Relaxed crystal structures

Pb2Zr3S8 (C2/m), relaxed in r2SCAN:
{"group": "C2/m", "cell": {"a": 14.189, "b": 7.548, "c": 6.543, "beta": 108.17}, "sites": [["Pb", "4i", 0.2676, 0, 0.84], ["Zr", "2a", 0, 0, 0], ["Zr", "4h", 0, 0.2611, 0.5], ["S", "4i", 0.1033, 0, 0.3987], ["S", "4i", 0.3874, 0, 0.5497], ["S", "8j", 0.108, 0.2338, 0.8971]]}

Zr3Sn2S8 (C2/m), relaxed in r2SCAN:
{"group": "C2/m", "cell": {"a": 14.07, "b": 7.457, "c": 6.491, "beta": 108}, "sites": [["Sn", "4i", 0.2805, 0, 0.8522], ["Zr", "2a", 0, 0, 0], ["Zr", "4h", 0, 0.2584, 0.5], ["S", "4i", 0.1046, 0, 0.3995], ["S", "4i", 0.387, 0, 0.5593], ["S", "8j", 0.1106, 0.2355, 0.8987]]}
